Relaxed surfaces of Ge4LuGd3O14 (R-3m)

Miller indices refer to the conventional cell with roughly a = 7.0 Å, c = 17.2 Å. A slab's termination, or an adsorbate's site, needn't be the most stable one. Unless it was free, the lattice is the bulk crystal's, which may come from another functional.

A (11-20) slab (9 Gd, 12 Ge, 3 Lu and 42 O atoms, net moment 21 μB), relaxed in r2SCAN:
66
Lattice="7.0448 0 0 0.0159 9.9571 0 0 0 26.6317" pbc="T T F"
O 3.213 3.541 7.749
O 0.304 3.575 7.825
Gd 5.302 2.279 8.01
Ge 1.758 2.549 8.285
O 0.379 1.145 8.43
O 3.152 1.165 8.47
Gd 3.527 5.019 9.622
O 1.7 6.152 9.649
O 5.287 0.642 9.671
O 5.308 3.599 9.679
Lu 7.05 4.949 9.775
O 5.345 6.467 9.772
Ge 0.1 0.167 9.945
O 1.766 3.241 9.949
O 1.781 9.319 9.94
Ge 3.425 0.172 9.966
O 3.919 8.719 11.093
O 6.694 8.716 11.079
O 0.311 1.336 11.301
O 3.203 1.3 11.356
Ge 5.305 7.394 11.408
Gd 1.771 7.453 11.4
Gd 5.258 2.626 11.624
Ge 1.765 2.612 11.67
O 0.331 3.835 11.906
O 3.189 3.816 11.93
O 3.856 6.29 11.892
O 6.737 6.289 11.907
O 5.252 1.226 13.316
O 1.715 1.828 13.316
O 5.288 4.328 13.316
Ge 0.021 5.094 13.316
Ge 3.513 5.097 13.316
O 1.77 5.773 13.316
O 5.282 8.264 13.316
O 1.846 8.714 13.316
Lu 3.647 9.802 13.316
Gd 7.053 9.891 13.316
O 0.331 3.835 14.726
O 3.189 3.816 14.702
O 3.857 6.29 14.739
O 6.737 6.289 14.725
Ge 1.765 2.612 14.962
Gd 5.258 2.625 15.009
Ge 5.305 7.394 15.224
Gd 1.771 7.453 15.232
O 0.311 1.336 15.33
O 3.203 1.299 15.275
O 3.919 8.719 15.539
O 6.694 8.716 15.553
Ge 0.1 0.167 16.687
Ge 3.425 0.172 16.665
O 1.766 3.241 16.683
O 1.781 9.319 16.691
Lu 7.05 4.949 16.857
O 5.344 6.467 16.859
O 5.287 0.643 16.959
O 5.307 3.599 16.953
Gd 3.526 5.018 17.01
O 1.699 6.152 16.983
O 0.379 1.144 18.202
O 3.152 1.165 18.162
Ge 1.757 2.549 18.347
Gd 5.302 2.279 18.622
O 0.303 3.575 18.806
O 3.212 3.541 18.883

A (21-31) slab (15 Gd, 20 Ge, 5 Lu and 70 O atoms, net moment 34.2 μB), relaxed in r2SCAN with the first 43 atoms held:
110
Lattice="7.0448 0 0 -3.4985 15.3445 0 0 0 27.247" pbc="T T F"
O 3.195 12.843 11.793
O 0.378 12.859 11.785
O 5.277 7.197 11.912
O 1.826 7.709 12.033
Ge 1.765 1.213 12.31
Gd 5.288 1.213 12.31
O 0.363 2.515 12.271
O 3.179 2.504 12.256
Gd 0.016 8.885 12.31
Lu 3.538 8.885 12.31
O -0.331 15.255 12.349
O -3.147 15.267 12.364
O -1.794 10.062 12.587
O 1.799 10.574 12.708
O -0.347 4.911 12.835
O 3.882 4.928 12.827
O -1.738 13 13.279
Gd 1.773 6.059 13.451
Ge 5.296 6.059 13.451
Ge 0.024 13.731 13.451
Ge 3.546 13.731 13.451
O 1.786 14.462 13.624
O -0.335 7.19 14.076
O 3.893 7.207 14.068
O 1.747 1.544 14.195
O 5.34 2.056 14.316
O 3.195 12.196 14.539
Lu 0.008 3.232 14.593
Gd 3.53 3.232 14.593
O 0.367 9.614 14.647
O 3.184 9.603 14.632
Gd -1.741 10.905 14.593
Ge 1.781 10.905 14.593
O 0.378 12.207 14.554
O 1.72 4.409 14.87
O 5.314 4.921 14.991
O -3.147 14.62 15.11
O -0.331 14.603 15.118
O 1.777 7.347 15.562
Ge 1.765 0.406 15.735
Gd 5.288 0.406 15.735
Ge 0.016 8.078 15.735
Ge 3.538 8.078 15.735
Gd -1.734 12.223 7.614
O 3.238 13.417 7.583
O 0.356 13.463 7.607
O 0.417 10.976 7.764
O 3.161 10.96 7.782
Ge 1.786 12.36 7.934
O 0.302 1.101 8.286
O 3.172 1.067 8.262
O -1.732 10.244 8.84
Gd 5.282 2.262 8.885
O 1.778 8.871 8.856
Ge 0.112 9.728 9.041
Ge 1.755 1.956 9.082
Ge 3.455 9.72 9.052
O -1.688 13.264 9.507
Lu 0.008 14.658 9.525
O 0.402 3.186 9.568
O 3.123 3.18 9.551
Gd 3.54 14.619 9.638
O 1.781 12.786 9.692
O -0.368 8.071 9.766
O 3.928 8.065 9.762
Gd 1.789 6.753 9.928
O 5.221 0.487 10.121
O -0.344 5.642 10.094
O 3.901 5.63 10.07
Ge 5.298 6.796 10.186
O 1.782 0.776 10.45
O 3.229 10.534 10.629
O 0.333 10.579 10.604
O 5.288 3.347 10.95
Ge 0.028 4.049 11.164
Ge 3.511 4.045 11.151
O 1.774 4.828 11.333
Ge 1.782 11.784 11.286
Gd -1.729 11.889 11.269
O -1.74 8.781 15.849
O 0.292 1.627 16.291
O 3.246 1.579 16.334
O 1.768 11.249 16.422
O -1.681 11.805 16.563
O -0.295 6.552 16.772
O 3.847 6.554 16.759
Lu 0.163 12.855 16.831
O 3.832 4.045 16.991
O -0.302 4.051 16.98
Gd 1.769 5.393 16.994
Ge 5.299 5.421 16.985
Gd 3.593 13.067 17.014
O 1.737 14.205 17.208
O 3.221 8.96 17.331
O -1.779 14.745 17.255
O 0.347 8.953 17.354
Ge 0.004 2.517 17.805
Ge 3.531 2.512 17.824
Ge 1.805 10.256 18.094
O 5.3 1.954 18.196
Gd -1.719 10.233 18.165
O 1.759 2.807 18.405
O 0.322 11.329 18.491
O 3.294 11.303 18.515
O 5.269 5.821 18.739
Lu 3.533 7.49 18.936
O 1.842 6.159 18.97
Gd 0.023 7.455 19.085
O 1.824 8.96 19.437
O -1.804 8.563 19.583

A (20-25) slab (15 Gd, 20 Ge, 5 Lu and 70 O atoms, net moment 34.2 μB), relaxed in r2SCAN with the first 43 atoms held:
110
Lattice="7.0368 0 0 -3.5184 15.3509 0 0 0 27.256" pbc="T T F"
O -1.423 12.644 11.801
O 1.423 12.644 11.801
O 0 2.931 11.916
O 3.518 2.497 12.069
Gd 1.759 1.239 12.314
Gd 5.278 1.239 12.314
O 2.107 7.622 12.259
O 4.929 7.622 12.259
Gd 0 8.914 12.314
Ge 3.518 8.914 12.314
O -2.107 10.207 12.368
O 2.107 10.207 12.368
O 3.518 15.332 12.558
O 0 14.898 12.712
O 1.423 5.184 12.827
O 5.614 5.184 12.827
O 3.518 12.474 13.264
Ge 0 4.069 13.456
Lu 3.518 4.069 13.456
Ge -1.759 11.744 13.456
Ge 1.759 11.744 13.456
O 0 11.014 13.648
O 1.423 2.953 14.085
O 5.614 2.953 14.085
O 3.518 8.59 14.2
O 0 8.156 14.354
O -1.411 13.281 14.544
O 1.411 13.281 14.544
Gd 1.759 6.898 14.598
Gd 5.278 6.898 14.598
Ge 0 14.574 14.598
Gd 3.518 14.574 14.598
O 2.107 0.515 14.653
O 4.929 0.515 14.653
O 3.518 5.64 14.843
O 0 5.207 14.997
O -2.096 10.844 15.111
O 2.096 10.844 15.111
O 3.518 2.782 15.549
Ge 1.759 2.053 15.741
Ge 5.278 2.053 15.741
Lu 0 9.728 15.741
Ge 3.518 9.728 15.741
O -1.447 12.067 7.582
O 1.447 12.067 7.582
Gd 3.518 13.306 7.622
O -1.361 14.529 7.766
O 1.361 14.529 7.766
Ge 0 13.141 7.922
O -2.057 9.008 8.283
O 2.057 9.008 8.283
O 3.518 15.328 8.733
O 3.518 1.257 8.897
Ge 1.839 0.412 9.043
Ge 5.197 0.412 9.043
Lu 0 7.877 9.002
Ge 3.518 8.156 9.074
O 2.139 6.938 9.567
O 4.898 6.938 9.567
Gd -1.766 10.86 9.593
Gd 1.766 10.86 9.593
O 3.518 12.329 9.565
O 0 12.691 9.687
O 1.377 2.062 9.788
O 5.659 2.062 9.788
Gd 3.518 3.391 9.942
O 1.398 4.492 10.087
O 5.639 4.492 10.087
O 0 9.599 10.145
Ge 0 3.331 10.19
O 3.518 9.336 10.453
O -1.487 14.879 10.594
O 1.487 14.879 10.594
O 0 6.78 10.955
Ge 1.782 6.07 11.162
Ge 5.255 6.07 11.162
Lu 3.518 13.547 11.341
Ge 0 13.693 11.277
O 3.518 5.298 11.374
O 0 1.342 15.863
O 1.998 8.589 16.357
O 5.039 8.589 16.357
O 0 14.225 16.443
O 3.518 13.733 16.581
O 1.445 3.577 16.776
O 5.592 3.577 16.776
Ge 0 4.704 17.013
Gd 3.518 4.715 16.991
O 1.463 6.092 17.001
O 5.574 6.092 17.001
Gd -1.735 12.475 16.972
Gd 1.735 12.475 16.972
O 3.518 10.799 17.24
O 0 11.164 17.223
O 2.074 1.165 17.336
O 4.963 1.165 17.336
Ge -1.747 7.625 17.839
Ge 1.747 7.625 17.839
Lu 3.518 15.321 18.032
Ge 0 15.253 18.103
O 0 8.152 18.267
O 3.518 7.369 18.415
O -1.527 14.222 18.504
O 1.527 14.222 18.504
O 0 4.331 18.769
O 3.518 4.018 18.988
Gd 1.772 2.635 19.088
Gd 5.264 2.635 19.088
O 3.518 1.154 19.469
O 0 1.442 19.542

A (10-17) slab (15 Gd, 20 Ge, 5 Lu and 70 O atoms, net moment 34.4 μB), relaxed in r2SCAN with the first 43 atoms held:
110
Lattice="7.0368 0 0 -3.5184 15.34 0 0 0 27.2761" pbc="T T F"
O 2.107 1.961 11.81
O 4.929 1.961 11.81
O 3.518 11.653 11.927
O 0 12.11 11.984
Ge 0 5.674 12.327
Lu 3.518 5.674 12.327
O -1.423 6.954 12.263
O 1.423 6.954 12.263
Gd -1.759 13.344 12.327
Gd 1.759 13.344 12.327
O 1.423 4.395 12.392
O 5.614 4.395 12.392
O 3.518 14.579 12.671
O 0 15.036 12.727
O -2.107 9.388 12.844
O 2.107 9.388 12.844
O 0 2.111 13.316
Ge 1.759 2.85 13.47
Ge 5.278 2.85 13.47
Gd 0 10.52 13.47
Ge 3.518 10.52 13.47
O 3.518 3.589 13.625
O -2.107 11.652 14.097
O 2.107 11.652 14.097
O 0 6.004 14.214
O 3.518 6.461 14.27
O 2.096 1.305 14.549
O 4.941 1.305 14.549
Lu 0 0.026 14.614
Ge 3.518 0.026 14.614
Gd -1.759 7.696 14.614
Gd 1.759 7.696 14.614
O -1.423 14.086 14.678
O 1.423 14.086 14.678
O 0 8.93 14.957
O 3.518 9.387 15.013
O 1.411 3.739 15.131
O 5.626 3.739 15.131
O 0 11.802 15.603
Ge 0 4.871 15.757
Gd 3.518 4.871 15.757
Ge -1.759 12.541 15.757
Ge 1.759 12.541 15.757
O 2.043 2.476 7.59
O 4.994 2.476 7.59
Lu 0 1.263 7.734
O 2.134 0.032 7.776
O 4.903 0.032 7.776
Ge 3.518 1.434 7.918
O 1.443 5.554 8.29
O 5.594 5.554 8.29
Gd 3.518 6.735 8.921
O 0 13.27 8.913
O 3.518 14.69 8.877
Ge 0 6.418 9.094
Ge -1.665 14.151 9.064
Ge 1.665 14.151 9.064
O 0 2.31 9.518
Gd 1.762 3.732 9.619
Gd 5.274 3.732 9.619
O -1.359 7.646 9.575
O 1.359 7.646 9.575
O 3.518 1.886 9.687
O -2.142 12.513 9.798
O 2.142 12.513 9.798
Lu 0 11.22 10.016
O -2.093 10.107 10.1
O 2.093 10.107 10.1
O 3.518 5 10.221
Ge 3.518 11.245 10.199
O 0 5.24 10.471
O -1.443 15.024 10.619
O 1.443 15.024 10.619
O 3.518 7.812 10.989
Ge -1.737 8.507 11.167
Ge 1.737 8.507 11.167
Ge 3.518 0.898 11.293
Gd 0 1 11.312
O 0 9.3 11.34
O 3.518 13.25 15.847
O 1.468 6.044 16.367
O 5.569 6.044 16.367
O 3.518 0.361 16.451
O 0 0.838 16.53
O -2.057 10.992 16.763
O 2.057 10.992 16.763
Lu 0 9.95 16.927
Gd 1.782 2.087 16.969
Gd 5.255 2.087 16.969
O 1.989 8.528 17.026
O 5.048 8.528 17.026
Ge 3.518 9.878 17.001
O 3.518 3.375 17.265
O 0 3.792 17.254
O -1.433 13.393 17.368
O 1.433 13.393 17.368
Ge 1.734 6.99 17.855
Ge 5.303 6.99 17.855
Ge 0 14.676 18.129
O 3.518 6.464 18.205
Gd 3.518 14.633 18.153
O 2.03 0.392 18.544
O 5.007 0.392 18.544
O 0 7.138 18.525
O 3.518 10.223 18.754
O 0 10.497 18.908
Gd -1.738 11.879 19.088
Gd 1.738 11.879 19.088
O 0 13.389 19.485
O 3.518 13.017 19.635
